Relaxed point defects in MgAl2B28 (P1)

Each is one defect in a periodic cell, named by the atoms that it adds and removes. Nearby atoms may have rearranged, and its site needn't be the most stable one. Unless it was free, the lattice is the bulk crystal's, which may come from another functional.

One B vacancy (Al12B167Mg6, charge +3), loosely relaxed in r2SCAN:
185
Lattice="-4.791 3.2463 -10.1653 4.977 -3.421 -10.1658 -11.7068 -6.6665 0.0016" pbc="T T T"
B -1.599 -1.455 -19.748
B -3.09 -2.468 -19.354
B -5.889 -3.922 -18.466
B -7.317 -4.986 -18.14
B -5.581 -2.181 -18.041
B -1.243 -0.997 -18.019
B -3.831 -2.065 -17.782
B -11.871 -6.39 -17.591
Mg -9.154 -6.395 -17.528
B -4.678 -3.502 -17.209
B 0.345 -1.37 -17.193
B -2.032 0.384 -17.213
B -8.782 -3.982 -17.136
B -1.177 -2.271 -16.808
B -2.629 -1.228 -16.836
Al -6.818 -3.953 -16.379
B -11.059 -6.922 -15.897
B -5.425 -5.784 -15.925
B -4.941 -4.072 -15.582
B -6.93 -6.732 -15.546
B -9.053 -4.528 -15.505
B -7.19 -1.796 -15.488
B -0.043 -1.797 -15.503
B -2.407 -0.037 -15.537
B -1.884 -1.714 -15.268
B -9.946 -5.979 -14.988
B -8.183 -5.87 -14.686
B -10.642 -4.33 -14.692
B -3.477 -4.333 -14.687
B -0.791 -0.432 -14.694
B -3.641 0.802 -14.678
B -6.421 -3.061 -14.574
B 0.771 -3.041 -14.589
B -7.839 -4.129 -14.26
B -0.685 -4.106 -14.253
B -9.361 -3.164 -14.263
B -2.204 -3.163 -14.257
Al -5.472 -4.669 -13.66
Al -12.604 -4.648 -13.61
B -9.186 -6.517 -13.37
B -10.679 -5.605 -13.369
B -3.514 -5.603 -13.374
Al -7.031 -7.367 -13.29
Al -2.53 -0.689 -13.264
B -4.637 0.164 -13.349
B -0.46 0.061 -13.053
B -4.972 -6.631 -13.029
B -7.892 -5.323 -12.966
B -10.372 -3.86 -12.95
B -3.214 -3.848 -12.96
B -3.342 1.349 -12.954
B -6.02 -2.603 -12.937
B 1.159 -2.606 -12.941
B -8.608 -3.692 -12.689
B -1.444 -3.681 -12.689
B -9.46 -7.98 -12.404
B -4.917 -1.322 -12.392
B 0.414 -1.203 -12.154
B -9.468 -5.17 -12.135
B -2.311 -5.165 -12.14
B -11.596 -3.014 -12.103
B -4.448 -3.017 -12.11
B 2.729 -2.998 -12.12
B -6.768 -1.191 -12.139
B -1.845 1 -12.055
B -4.919 1.513 -12.139
B -6.399 -5.691 -12.05
B -7.377 -2.838 -11.757
B -0.207 -2.835 -11.763
B -13.117 -3.937 -11.66
B -5.976 -3.936 -11.665
B 1.213 -3.929 -11.679
B -10.168 -7.373 -10.877
B -3.003 -7.386 -10.878
B -5.618 -0.731 -10.876
B -8.738 -8.478 -10.787
B -11.346 -1.82 -10.782
B -4.197 -1.828 -10.785
B -4.526 -8.324 -10.451
B -9.746 -5.685 -10.526
B -2.579 -5.692 -10.53
B 0.024 -1.644 -10.453
B -5.22 1.007 -10.516
B -6.669 -6.17 -10.414
B -11.96 -3.467 -10.409
B -4.81 -3.475 -10.41
B 2.368 -3.455 -10.429
B -7.139 -1.652 -10.447
B -9.267 0.512 -10.419
B -2.12 0.486 -10.42
Mg -6.713 -10.007 -10.251
Mg -9.358 -3.401 -10.172
Mg -2.215 -3.412 -10.2
B 0.539 -3.344 -10.15
B -6.631 -3.351 -10.135
B -13.781 -3.349 -10.138
B -2.973 -0.966 -9.859
B -10.118 -0.942 -9.856
B -7.523 -7.62 -9.843
B -5.759 -7.482 -9.595
B -8.264 -5.957 -9.592
B -1.099 -5.949 -9.594
B -12.724 -2.038 -9.627
B -5.573 -2.045 -9.627
B 1.597 -2.047 -9.634
B -8.361 -0.8 -9.6
B -1.214 -0.82 -9.604
B -3.717 0.691 -9.587
B -11.174 -4.719 -9.544
B -4.022 -4.72 -9.53
B -12.607 -5.734 -9.212
B -5.444 -5.74 -9.204
B -14.13 -4.813 -9.224
B -6.968 -4.815 -9.217
B 0.196 -4.796 -9.223
Al -10.558 -6.524 -8.87
Al -3.396 -6.541 -8.884
Al -6.033 0.085 -8.898
B -8.281 -7.175 -8.285
B -2.206 -1.473 -8.255
B -3.719 -0.531 -8.306
B -6.751 -8.14 -8.225
B -9.351 -1.453 -8.248
B -5.167 -1.581 -7.967
B 2.004 -1.579 -7.97
B -5.474 -6.975 -7.88
B -7.96 -5.44 -7.884
B -10.742 -4.248 -7.895
B -3.591 -4.248 -7.884
B -8.08 -0.275 -7.878
B -0.936 -0.307 -7.888
B -3.399 1.216 -7.884
B -13.352 -5.326 -7.618
B -6.192 -5.334 -7.606
Mg 0.056 -2.954 -7.352
Mg -7.041 -3.007 -7.299
B -9.711 -2.907 -7.322
B -2.565 -2.912 -7.315
B -11.515 -2.845 -7.07
B -4.369 -2.848 -7.063
B -2.505 -0.099 -7.053
B -7.066 -6.771 -7.036
B -9.178 -4.587 -7.04
B -2.025 -4.586 -7.025
B -6.599 -0.571 -6.974
B 0.56 -0.57 -6.978
B -10.687 -5.529 -6.656
B -12.134 -4.473 -6.702
B -4.981 -4.473 -6.687
B -3.541 -5.514 -6.639
Al -9.211 -7.398 -6.172
Al -4.647 -0.579 -6.204
B -3.252 -2.361 -5.755
B -8.954 -3.419 -5.724
B -1.803 -3.411 -5.714
B -9.56 -5.061 -5.363
B -4.756 -3.305 -5.367
B -2.767 -0.629 -5.406
B -7.237 -6.939 -5.333
B -6.878 -1.092 -5.33
B 0.269 -1.096 -5.334
B -11.372 -4.982 -5.101
B -4.221 -4.973 -5.08
B -7.742 -2.569 -4.795
B -0.593 -2.565 -4.79
B -10.299 -3.654 -4.552
B -3.155 -3.639 -4.539
B -5.997 -2.443 -4.517
B -1.294 -0.906 -4.518
B -8.725 -6.324 -4.448
B -10.207 -7.363 -4.079
B -11.725 -6.399 -4.099
Al -3.298 -1.257 -3.494
B -6.985 -3.087 -3.19
B -1.341 -2.174 -3.2
Al -4.84 -3.926 -3.078
B -2.788 -3.199 -2.855
B -8.368 -5.863 -2.754
B -5.703 -1.889 -2.794
B -1.023 -0.415 -2.8
B -10.964 -6.925 -2.523
B -7.273 -4.567 -2.227
B -9.126 -4.44 -1.984
B -4.206 -2.23 -1.876
B -9.729 -6.083 -1.594

One B vacancy (Al12B167Mg6, charge -1), loosely relaxed in r2SCAN:
185
Lattice="-4.791 3.2463 -10.1653 4.977 -3.421 -10.1658 -11.7068 -6.6665 0.0016" pbc="T T T"
Mg 0.189 -0.187 -20.137
B -1.666 -1.48 -19.712
B -3.079 -2.487 -19.376
B -5.907 -3.934 -18.465
B -7.346 -4.999 -18.135
B -1.206 -0.982 -18.061
B -5.579 -2.191 -18.045
B -3.823 -2.081 -17.784
B -11.881 -6.346 -17.502
Mg -9.298 -6.415 -17.414
B -1.993 0.386 -17.27
B -4.682 -3.515 -17.215
B 0.367 -1.333 -17.195
B -8.79 -3.981 -17.131
B -2.615 -1.187 -16.876
B -1.181 -2.246 -16.808
Al -6.83 -3.968 -16.379
B -11.155 -6.808 -15.916
B -5.436 -5.789 -15.923
B -4.95 -4.083 -15.584
B -2.361 0.042 -15.558
B -6.939 -6.735 -15.542
B -9.068 -4.521 -15.492
B -7.186 -1.793 -15.493
B -0.014 -1.745 -15.496
B -1.835 -1.67 -15.247
B -9.953 -5.975 -14.977
B -8.19 -5.86 -14.679
B -10.644 -4.31 -14.663
B -3.476 -4.336 -14.691
B -0.768 -0.333 -14.738
B -3.649 0.805 -14.691
B -6.421 -3.064 -14.576
B 0.733 -3.048 -14.575
B -7.836 -4.121 -14.255
B -0.68 -4.114 -14.262
B -9.356 -3.153 -14.251
B -2.205 -3.155 -14.273
Al -12.675 -4.804 -13.726
Al -5.467 -4.669 -13.654
B -9.191 -6.5 -13.364
B -3.522 -5.608 -13.376
Al -2.423 -0.649 -13.352
B -4.625 0.158 -13.351
Al -7.037 -7.359 -13.268
B -10.687 -5.576 -13.348
B -4.972 -6.638 -13.037
B -7.895 -5.321 -12.962
B -3.212 -3.848 -12.967
B -0.39 0.032 -13.004
B -3.345 1.347 -12.957
B -10.352 -3.84 -12.934
B -6.012 -2.6 -12.935
B 1.154 -2.6 -12.94
B -8.592 -3.688 -12.683
B -1.448 -3.687 -12.698
B -9.46 -7.983 -12.396
B -4.921 -1.317 -12.393
B -9.461 -5.161 -12.133
B -2.315 -5.171 -12.142
B -11.589 -3.013 -12.104
B -4.442 -3.009 -12.111
B 2.721 -3.008 -12.114
B -6.765 -1.194 -12.14
B 0.407 -1.199 -12.141
B -4.92 1.503 -12.135
B -6.401 -5.673 -12.048
B -1.841 0.995 -12.043
B -7.364 -2.839 -11.756
B -0.206 -2.84 -11.766
B -13.105 -3.951 -11.694
B -5.958 -3.936 -11.669
B 1.205 -3.931 -11.68
B -10.159 -7.386 -10.876
B -3.011 -7.396 -10.885
B -5.622 -0.716 -10.869
B -8.737 -8.488 -10.778
B -11.36 -1.824 -10.783
B -4.2 -1.822 -10.786
B -4.531 -8.332 -10.455
B -9.735 -5.691 -10.525
B -2.587 -5.698 -10.529
B 0.022 -1.658 -10.459
B -5.196 0.977 -10.528
B -6.67 -6.166 -10.412
B -11.965 -3.475 -10.417
B -4.804 -3.466 -10.411
B 2.359 -3.468 -10.424
B -7.142 -1.655 -10.449
B -9.282 0.495 -10.419
B -2.117 0.487 -10.421
B -13.781 -3.361 -10.151
Mg -9.378 -3.405 -10.201
Mg -2.199 -3.406 -10.205
B 0.54 -3.352 -10.15
B -6.62 -3.347 -10.139
B -10.137 -0.953 -9.854
B -2.97 -0.959 -9.861
B -7.522 -7.617 -9.831
B -5.759 -7.467 -9.599
B -8.257 -5.95 -9.59
B -1.105 -5.959 -9.597
B -12.734 -2.049 -9.631
B -5.572 -2.034 -9.626
B 1.586 -2.035 -9.646
B -8.377 -0.816 -9.6
B -1.209 -0.823 -9.607
B -3.706 0.703 -9.6
B -11.175 -4.722 -9.54
B -4.017 -4.717 -9.529
B -12.597 -5.738 -9.212
B -5.446 -5.729 -9.205
B -14.113 -4.823 -9.226
B -6.964 -4.806 -9.219
B 0.196 -4.815 -9.227
Al -3.424 -6.562 -8.895
Al -10.555 -6.535 -8.873
Al -6.008 0.148 -8.865
B -8.285 -7.163 -8.278
B -9.369 -1.464 -8.251
B -2.2 -1.47 -8.256
B -3.711 -0.521 -8.308
B -6.745 -8.14 -8.23
B -5.153 -1.564 -7.964
B 1.997 -1.571 -8.018
B -5.486 -6.966 -7.879
B -7.957 -5.424 -7.888
B -10.751 -4.252 -7.889
B -3.588 -4.245 -7.884
B -8.094 -0.3 -7.886
B -0.924 -0.314 -7.888
B -3.391 1.212 -7.882
B -13.344 -5.332 -7.627
B -6.193 -5.323 -7.606
Mg -7.043 -2.958 -7.317
Mg 0.186 -2.999 -7.295
B -9.726 -2.914 -7.319
B -2.562 -2.908 -7.318
B -11.532 -2.852 -7.067
B -4.367 -2.839 -7.063
B -2.485 -0.1 -7.055
B -7.073 -6.757 -7.035
B -9.185 -4.589 -7.039
B -2.021 -4.584 -7.03
B -6.614 -0.557 -6.964
B 0.576 -0.573 -6.976
B -10.686 -5.541 -6.656
B -12.138 -4.48 -6.701
B -4.977 -4.467 -6.69
B -3.538 -5.515 -6.643
Al -4.636 -0.452 -6.239
Al -9.16 -7.63 -6.146
B -3.253 -2.35 -5.759
B -8.963 -3.424 -5.722
B -1.802 -3.406 -5.725
B -9.565 -5.072 -5.367
B -4.752 -3.3 -5.371
B -2.766 -0.652 -5.42
B -7.236 -6.928 -5.331
B -6.885 -1.099 -5.331
B 0.267 -1.092 -5.335
B -11.374 -4.987 -5.103
B -4.215 -4.968 -5.084
B -7.749 -2.572 -4.793
B -0.595 -2.558 -4.79
B -10.309 -3.662 -4.554
B -8.736 -6.343 -4.465
B -3.15 -3.636 -4.548
B -6.006 -2.443 -4.518
B -1.297 -0.909 -4.521
B -10.222 -7.353 -4.075
B -11.728 -6.404 -4.097
Al -3.298 -1.238 -3.5
B -6.995 -3.092 -3.191
B -1.338 -2.175 -3.206
Al -4.835 -3.91 -3.093
B -2.785 -3.198 -2.864
B -8.36 -5.899 -2.767
B -5.717 -1.896 -2.799
B -1.028 -0.423 -2.797
B -10.97 -6.931 -2.515
B -7.284 -4.578 -2.236
B -9.131 -4.462 -1.994
B -4.217 -2.234 -1.88
B -9.733 -6.101 -1.596

One B vacancy (Al12B167Mg6, charge -3), loosely relaxed in r2SCAN:
185
Lattice="-4.791 3.2463 -10.1653 4.977 -3.421 -10.1658 -11.7068 -6.6665 0.0016" pbc="T T T"
B -1.642 -1.507 -19.714
B -3.068 -2.521 -19.379
B -5.909 -3.931 -18.46
B -7.35 -4.984 -18.132
B -1.212 -1.014 -18.081
B -5.571 -2.192 -18.046
B -3.816 -2.102 -17.804
B -11.905 -6.335 -17.51
Mg -9.253 -6.405 -17.449
B -2 0.383 -17.26
B -4.68 -3.52 -17.215
B 0.344 -1.337 -17.211
B -8.786 -3.981 -17.144
B -2.61 -1.247 -16.896
B -1.175 -2.279 -16.833
Al -6.836 -3.975 -16.366
B -11.186 -6.832 -15.876
B -12.617 -5.795 -15.946
B -5.449 -5.783 -15.925
B -4.949 -4.085 -15.587
B -2.441 -0.085 -15.573
B -6.954 -6.731 -15.541
B -9.071 -4.517 -15.499
B -7.183 -1.793 -15.506
B -0.067 -1.797 -15.503
B -1.894 -1.768 -15.289
B -9.966 -5.968 -14.944
B -0.919 -0.42 -14.798
B -8.21 -5.872 -14.678
B -3.465 -4.354 -14.701
B -10.639 -4.301 -14.692
B -3.65 0.774 -14.681
B -6.418 -3.062 -14.582
B 0.737 -3.07 -14.573
B -7.838 -4.124 -14.263
B -0.682 -4.144 -14.269
B -2.197 -3.176 -14.328
B -9.347 -3.146 -14.279
Al -12.702 -4.688 -13.674
Al -5.436 -4.629 -13.636
B -3.522 -5.605 -13.384
B -10.699 -5.49 -13.373
Al -7.029 -7.36 -13.252
B -9.229 -6.494 -13.34
B -4.63 0.136 -13.341
B -4.981 -6.609 -13.04
B -7.906 -5.324 -12.969
B -10.349 -3.789 -12.965
B -3.201 -3.835 -12.987
B -3.367 1.318 -12.968
B 1.174 -2.663 -12.914
B -6.021 -2.59 -12.936
Al -0.7 -0.126 -12.802
B -8.59 -3.682 -12.697
B -1.442 -3.701 -12.713
B -9.451 -8.016 -12.365
B -4.963 -1.284 -12.417
B -2.315 -5.172 -12.156
B -4.946 1.497 -12.16
B -6.405 -5.657 -12.054
B -9.478 -5.147 -12.149
B -11.601 -2.97 -12.109
B -4.446 -2.983 -12.13
B 2.733 -3.04 -12.096
B -6.781 -1.207 -12.138
B 0.519 -1.388 -12.013
B -2.005 1.201 -11.992
B -7.373 -2.845 -11.761
B 1.225 -3.995 -11.652
B -13.139 -3.885 -11.676
B -5.962 -3.928 -11.675
B -0.178 -2.931 -11.713
B -3.023 -7.362 -10.875
B -5.647 -0.723 -10.878
B -8.716 -8.525 -10.756
B -10.129 -7.433 -10.835
B -11.376 -1.8 -10.777
B -4.221 -1.806 -10.81
B -9.74 -5.701 -10.528
B -2.578 -5.671 -10.525
B -7.162 -1.673 -10.451
B -2.122 0.508 -10.454
B -5.212 0.968 -10.539
B -4.54 -8.292 -10.446
B -6.67 -6.166 -10.419
B -4.816 -3.457 -10.425
B 2.373 -3.504 -10.402
B -11.98 -3.444 -10.417
B 0.042 -1.735 -10.393
B -9.28 0.476 -10.416
Mg -9.405 -3.4 -10.271
Mg -2.27 -3.339 -10.333
B -6.635 -3.353 -10.147
B 0.567 -3.409 -10.103
B -13.797 -3.321 -10.137
B -2.981 -0.943 -9.879
B -7.513 -7.62 -9.841
B -10.147 -0.953 -9.848
B -5.763 -7.46 -9.591
B -8.262 -5.956 -9.595
B -1.1 -5.953 -9.595
B 1.615 -2.08 -9.594
B -12.745 -2.021 -9.623
B -5.58 -2.042 -9.638
B -8.389 -0.84 -9.599
B -1.216 -0.829 -9.608
B -3.724 0.71 -9.606
B -11.189 -4.713 -9.54
B -4.015 -4.703 -9.541
B -12.615 -5.729 -9.221
B -5.448 -5.717 -9.21
B -14.131 -4.804 -9.228
B -6.967 -4.809 -9.227
B 0.219 -4.84 -9.214
Al -10.589 -6.553 -8.886
Al -3.417 -6.534 -8.891
Al -5.984 0.125 -8.874
B -8.275 -7.17 -8.29
B -2.216 -1.457 -8.259
B -3.727 -0.51 -8.316
B -6.755 -8.117 -8.248
B -9.38 -1.471 -8.248
B -5.157 -1.583 -7.974
B 2.007 -1.568 -7.97
B -5.487 -6.952 -7.881
B -7.953 -5.428 -7.882
B -10.757 -4.251 -7.892
B -3.581 -4.24 -7.895
B -8.091 -0.325 -7.89
B -0.945 -0.3 -7.895
B -3.403 1.23 -7.886
B -13.361 -5.322 -7.632
B -6.196 -5.317 -7.622
Mg -7.043 -2.974 -7.324
B -9.738 -2.913 -7.319
B -2.562 -2.9 -7.325
Mg 0.213 -3.026 -7.142
B -11.54 -2.847 -7.071
B -4.366 -2.847 -7.072
B -2.511 -0.09 -7.058
B -7.063 -6.746 -7.046
B -9.193 -4.586 -7.037
B -2.013 -4.575 -7.038
B -6.606 -0.596 -6.986
B 0.535 -0.567 -6.978
B -10.703 -5.525 -6.652
B -3.53 -5.514 -6.658
B -12.147 -4.474 -6.701
B -4.972 -4.473 -6.703
Al -4.657 -0.509 -6.219
Al -9.244 -7.319 -6.142
B -3.259 -2.355 -5.765
B -8.978 -3.42 -5.723
B -1.807 -3.402 -5.724
B -7.326 -7.302 -5.427
B -4.754 -3.318 -5.379
B -2.783 -0.649 -5.425
B -9.574 -5.05 -5.34
B -6.878 -1.13 -5.335
B 0.251 -1.106 -5.321
B -11.395 -4.978 -5.1
B -4.207 -4.975 -5.104
B -7.752 -2.593 -4.795
B -0.6 -2.563 -4.775
B -10.331 -3.644 -4.553
B -3.158 -3.644 -4.555
B -6.006 -2.477 -4.518
B -1.32 -0.903 -4.523
B -8.805 -6.291 -4.411
B -10.24 -7.374 -4.086
B -11.76 -6.396 -4.099
Al -3.299 -1.27 -3.505
B -7 -3.101 -3.192
B -1.348 -2.175 -3.21
Al -4.845 -3.951 -3.09
B -2.803 -3.22 -2.868
B -8.389 -5.826 -2.767
B -5.719 -1.914 -2.803
B -1.05 -0.431 -2.805
B -10.992 -6.931 -2.536
B -7.302 -4.547 -2.224
B -9.153 -4.417 -1.971
B -4.221 -2.27 -1.884
B -9.759 -6.044 -1.595
Mg -0.015 -0.032 -0.07

One B vacancy (Al12B167Mg6, charge +2, atomic moments summing to 0.7 μB), loosely relaxed in r2SCAN:
185
Lattice="-4.791 3.2463 -10.1653 4.977 -3.421 -10.1658 -11.7068 -6.6665 0.0016" pbc="T T T"
B -1.626 -1.455 -19.728
B -3.085 -2.469 -19.361
B -5.896 -3.927 -18.466
B -7.325 -4.99 -18.137
B -5.581 -2.185 -18.043
B -1.226 -0.97 -18.021
B -3.831 -2.074 -17.789
B -11.847 -6.373 -17.512
Mg -9.159 -6.408 -17.473
B -4.681 -3.507 -17.212
B 0.352 -1.379 -17.191
B -2.06 0.375 -17.226
B -8.781 -3.982 -17.133
B -1.176 -2.268 -16.811
B -2.631 -1.238 -16.849
Al -6.819 -3.955 -16.378
B -11.072 -6.891 -15.914
B -5.425 -5.785 -15.925
B -4.943 -4.076 -15.582
B -2.425 -0.035 -15.556
B -6.928 -6.733 -15.544
B -9.052 -4.525 -15.501
B -7.187 -1.794 -15.488
B -0.023 -1.79 -15.51
B -1.87 -1.698 -15.271
B -9.937 -5.981 -14.984
B -8.18 -5.867 -14.683
B -10.633 -4.324 -14.688
B -3.476 -4.331 -14.689
B -0.773 -0.402 -14.731
B -3.647 0.802 -14.678
B -6.42 -3.061 -14.574
B 0.754 -3.049 -14.585
B -7.834 -4.126 -14.257
B -0.68 -4.111 -14.258
B -9.355 -3.16 -14.26
B -2.2 -3.162 -14.259
Al -5.47 -4.667 -13.655
Al -12.584 -4.637 -13.601
B -9.181 -6.51 -13.367
B -10.673 -5.598 -13.371
B -3.518 -5.603 -13.375
Al -7.025 -7.36 -13.281
Al -2.506 -0.674 -13.294
B -4.637 0.162 -13.346
B -0.445 0.074 -13.065
B -4.97 -6.631 -13.032
B -7.891 -5.324 -12.962
B -3.213 -3.848 -12.962
B -3.345 1.348 -12.953
B -10.364 -3.854 -12.949
B -6.018 -2.602 -12.935
B 1.159 -2.603 -12.946
B -8.602 -3.691 -12.687
B -1.445 -3.684 -12.694
B -9.46 -7.979 -12.403
B -4.92 -1.321 -12.39
B 0.409 -1.203 -12.165
B -9.463 -5.169 -12.135
B -2.312 -5.167 -12.141
B -11.596 -3.011 -12.102
B -4.447 -3.015 -12.108
B 2.726 -2.999 -12.119
B -6.769 -1.194 -12.139
B -1.845 1.003 -12.058
B -4.921 1.51 -12.137
B -6.4 -5.685 -12.045
B -7.374 -2.84 -11.755
B -0.208 -2.836 -11.77
B -13.119 -3.937 -11.659
B -5.971 -3.94 -11.664
B 1.21 -3.93 -11.684
B -10.173 -7.371 -10.88
B -3.007 -7.387 -10.878
B -5.622 -0.725 -10.873
B -8.743 -8.479 -10.786
B -11.35 -1.819 -10.783
B -4.2 -1.827 -10.784
B -9.742 -5.687 -10.527
B -2.583 -5.694 -10.53
B 0.019 -1.644 -10.462
B -5.209 0.993 -10.517
B -4.529 -8.327 -10.447
B -6.67 -6.177 -10.409
B -11.96 -3.466 -10.407
B -4.811 -3.474 -10.409
B 2.361 -3.455 -10.43
B -7.141 -1.654 -10.448
B -9.273 0.508 -10.42
B -2.117 0.487 -10.422
Mg -6.73 -10.041 -10.21
Mg -9.358 -3.402 -10.172
Mg -2.224 -3.408 -10.215
B 0.534 -3.346 -10.156
B -13.781 -3.35 -10.136
B -6.63 -3.352 -10.135
B -2.972 -0.963 -9.862
B -10.124 -0.945 -9.855
B -7.526 -7.625 -9.831
B -5.76 -7.486 -9.587
B -8.261 -5.96 -9.589
B -1.103 -5.952 -9.596
B -12.726 -2.039 -9.626
B -5.574 -2.044 -9.626
B 1.587 -2.043 -9.642
B -8.366 -0.803 -9.6
B -1.212 -0.818 -9.609
B -3.711 0.696 -9.596
B -11.173 -4.718 -9.543
B -4.023 -4.721 -9.528
B -12.6 -5.733 -9.214
B -5.443 -5.742 -9.2
B -14.123 -4.816 -9.224
B -6.967 -4.818 -9.215
B 0.193 -4.802 -9.227
Al -10.549 -6.517 -8.866
Al -3.398 -6.543 -8.882
Al -6.038 0.094 -8.898
B -8.281 -7.179 -8.278
B -9.358 -1.457 -8.251
B -2.202 -1.472 -8.258
B -3.717 -0.53 -8.309
B -6.751 -8.139 -8.206
B -5.159 -1.576 -7.969
B 1.998 -1.581 -7.98
B -5.476 -6.972 -7.873
B -7.959 -5.44 -7.88
B -10.742 -4.25 -7.893
B -3.591 -4.248 -7.883
B -8.087 -0.288 -7.881
B -0.931 -0.308 -7.892
B -3.397 1.211 -7.889
B -13.348 -5.329 -7.623
B -6.191 -5.33 -7.604
Mg 0.051 -2.958 -7.374
Mg -7.035 -2.987 -7.303
B -9.713 -2.91 -7.321
B -2.565 -2.911 -7.316
B -11.517 -2.848 -7.069
B -4.369 -2.846 -7.063
B -2.495 -0.101 -7.056
B -7.067 -6.768 -7.031
B -9.178 -4.588 -7.039
B -2.025 -4.585 -7.026
B -6.605 -0.564 -6.974
B 0.564 -0.571 -6.978
B -10.684 -5.534 -6.656
B -12.131 -4.478 -6.702
B -4.979 -4.471 -6.686
B -3.539 -5.515 -6.639
Al -4.643 -0.549 -6.218
Al -9.214 -7.474 -6.147
B -3.253 -2.357 -5.756
B -8.954 -3.42 -5.724
B -1.804 -3.409 -5.716
B -9.558 -5.065 -5.365
B -4.754 -3.303 -5.369
B -2.765 -0.639 -5.415
B -7.235 -6.939 -5.332
B -6.881 -1.091 -5.332
B 0.268 -1.094 -5.333
B -11.371 -4.984 -5.102
B -4.219 -4.971 -5.081
B -7.744 -2.567 -4.795
B -0.594 -2.564 -4.789
B -10.299 -3.658 -4.552
B -8.728 -6.329 -4.451
B -3.154 -3.638 -4.542
B -6 -2.441 -4.518
B -1.295 -0.907 -4.519
B -10.21 -7.362 -4.076
B -11.725 -6.401 -4.099
Al -3.307 -1.258 -3.503
B -6.989 -3.086 -3.191
B -1.343 -2.173 -3.201
Al -4.835 -3.917 -3.082
B -2.787 -3.198 -2.857
B -8.371 -5.864 -2.753
B -5.708 -1.892 -2.796
B -1.025 -0.416 -2.799
B -10.966 -6.927 -2.521
B -7.279 -4.566 -2.228
B -9.131 -4.442 -1.982
B -4.211 -2.231 -1.877
B -9.733 -6.085 -1.59
